Relaxed crystal structures

CdSb6S8I4 (P-1), relaxed in r2SCAN+rVV10:
{"group": "P-1", "cell": {"a": 7.325, "b": 8.867, "c": 8.924, "alpha": 90.82, "beta": 71.46, "gamma": 84.33}, "sites": [["Cd", "1a", 0, 0, 0], ["Sb", "2i", 0.2197, 0.7059, 0.2151], ["Sb", "2i", 0.2411, 0.0688, 0.5626], ["Sb", "2i", 0.248, 0.3571, 0.8526], ["S", "2i", 0.0844, 0.689, 0.9816], ["S", "2i", 0.0882, 0.9895, 0.2763], ["S", "2i", 0.0964, 0.3565, 0.6105], ["S", "2i", 0.341, 0.072, 0.8111], ["I", "2i", 0.348, 0.7148, 0.5411], ["I", "2i", 0.349, 0.3342, 0.1556]]}

Ba3AlS4I (Ima2), relaxed in r2SCAN+rVV10:
{"group": "Ima2", "cell": {"a": 9.301, "b": 9.101, "c": 12.858}, "sites": [["Ba", "4a", 0, 0, 0.806], ["Ba", "4a", 0, 0, 0.1651], ["Ba", "4b", 0.25, 0.406, 0.9673], ["Al", "4b", 0.25, 0.772, -0.0218], ["S", "4b", 0.25, 0.0204, 0.9821], ["S", "4b", 0.25, 0.6851, 0.1415], ["S", "8c", 0.0577, 0.6841, 0.8921], ["I", "4b", 0.25, 0.2396, 0.7124]]}

LaSI (P21/c), relaxed in r2SCAN+rVV10:
{"group": "P2_1/c", "cell": {"a": 7.376, "b": 7.377, "c": 7.043, "beta": 96.08}, "sites": [["La", "4e", 0.3289, 0.0281, 0.2242], ["S", "4e", 0.4556, 0.7572, 0.4958], ["I", "4e", 0.1051, 0.413, 0.2624]]}

Sr3S2I2 (R-3m), relaxed in r2SCAN+rVV10:
{"group": "R-3m", "cell": {"a": 4.387, "c": 42.554}, "sites": [["Sr", "3a", 0, 0, 0], ["Sr", "6c", 0, 0, 0.413], ["S", "6c", 0, 0, 0.2935], ["I", "6c", 0, 0, 0.1265]]}

LaYS2I2 (P2/c), relaxed in r2SCAN+rVV10:
{"group": "P2/c", "cell": {"a": 6.963, "b": 9.144, "c": 6.971, "beta": 102.28}, "sites": [["La", "2e", 0, 0.1416, 0.25], ["Y", "2f", 0.5, 0.8804, 0.25], ["S", "4g", 0.7427, 0.064, 0.5007], ["I", "4g", 0.2567, 0.3719, 0.5345]]}

LuY3S4I4 (Cmm2), relaxed in r2SCAN+rVV10:
{"group": "Cmm2", "cell": {"a": 8.286, "b": 10.63, "c": 9.141}, "sites": [["Lu", "2a", 0, 0, 0.003], ["Y", "2b", 0, 0.5, 0.9968], ["Y", "4c", 0.25, 0.25, 0.2421], ["S", "4d", 0.2474, 0, 0.1911], ["S", "4e", 0, 0.2479, 0.0463], ["I", "4d", 0.2436, 0, 0.7619], ["I", "4e", 0, 0.2544, 0.4837]]}
